Relaxed structures: Fm-3m NaI(100) on I-42d AgInTe2(001)

2 cells of NaI(100) on 1 of AgInTe2(001), with [010] along [100]; the film is strained by +1.8% and +1.8% in the plane and −0.5% along its normal. The learned potential PET-MAD placed the film on the substrate, for up to three pairs of terminations. DFT then relaxed up to 6 Å on each side of the interface, with the rest of the substrate held and the rest of the film rigid, and the same atoms of each slab alone.

The interface (7 Ag, 12 I, 7 In, 12 Na and 14 Te atoms), relaxed in r2SCAN+rVV10:
52
Lattice="6.4964 0 0 0 6.4964 0 0 0 56" pbc="T T F"
Te 4.595 5.431 7.228
Ag 4.149 3.596 9.091
In 5.988 6.089 9.389
Te 1.646 4.731 10.532
Te 4.761 1.645 10.85
In 0.046 3.262 12.32
Ag 3.062 6.338 12.289
Te 1.624 1.596 13.885
Te 4.872 4.9 13.885
Ag 0 0 15.471
In 3.248 3.248 15.471
Te 4.9 1.624 17.057
Te 1.596 4.872 17.057
In 3.248 0 18.644
Ag 0 3.248 18.644
Te 1.624 1.652 20.23
Te 4.872 4.845 20.23
In 0 0 21.816
Ag 3.248 3.248 21.816
Te 4.845 1.624 23.403
Te 1.652 4.872 23.403
Ag 3.118 0.154 25.032
In 0.027 3.199 24.966
Te 4.882 4.924 26.451
Te 1.468 1.576 26.75
In 2.789 3.725 27.93
Ag 0.281 5.59 28.236
Te 2.328 5.435 29.922
I 5.13 4.421 32.815
I 1.869 1.208 32.853
Na 5.119 1.167 32.979
Na 1.843 4.386 32.954
Na 5.127 4.421 36.02
Na 1.878 1.176 36.054
I 5.127 1.173 36.079
I 1.881 4.426 36.076
I 1.878 1.173 39.241
Na 5.126 1.173 39.241
Na 1.878 4.421 39.241
I 5.126 4.421 39.241
Na 1.878 1.173 42.414
I 5.126 1.173 42.414
I 1.878 4.421 42.414
Na 5.126 4.421 42.414
I 1.882 1.176 45.553
Na 5.142 1.182 45.614
Na 1.894 4.43 45.614
I 5.13 4.424 45.553
Na 1.888 1.178 48.639
Na 5.136 4.426 48.639
I 5.135 1.175 48.801
I 1.887 4.424 48.801

The strained slab of Fm-3m NaI(100) alone (12 I and 12 Na atoms), relaxed in r2SCAN+rVV10:
24
Lattice="6.4964 0 0 0 6.4964 0 0 0 30.24" pbc="T T F"
I 1.886 1.172 7.146
I 5.134 4.42 7.146
Na 5.134 1.172 7.309
Na 1.886 4.42 7.309
Na 1.882 1.172 10.335
Na 5.131 4.42 10.335
I 5.13 1.173 10.396
I 1.882 4.421 10.396
I 1.878 1.17 13.533
Na 5.127 1.17 13.533
Na 1.878 4.418 13.533
I 5.127 4.418 13.533
Na 1.878 1.17 16.707
I 5.127 1.17 16.707
I 1.878 4.418 16.707
Na 5.127 4.418 16.707
I 1.883 1.173 19.845
I 5.131 4.421 19.845
Na 5.142 1.179 19.906
Na 1.894 4.427 19.906
Na 1.888 1.175 22.931
Na 5.136 4.423 22.931
I 5.135 1.172 23.094
I 1.887 4.421 23.094
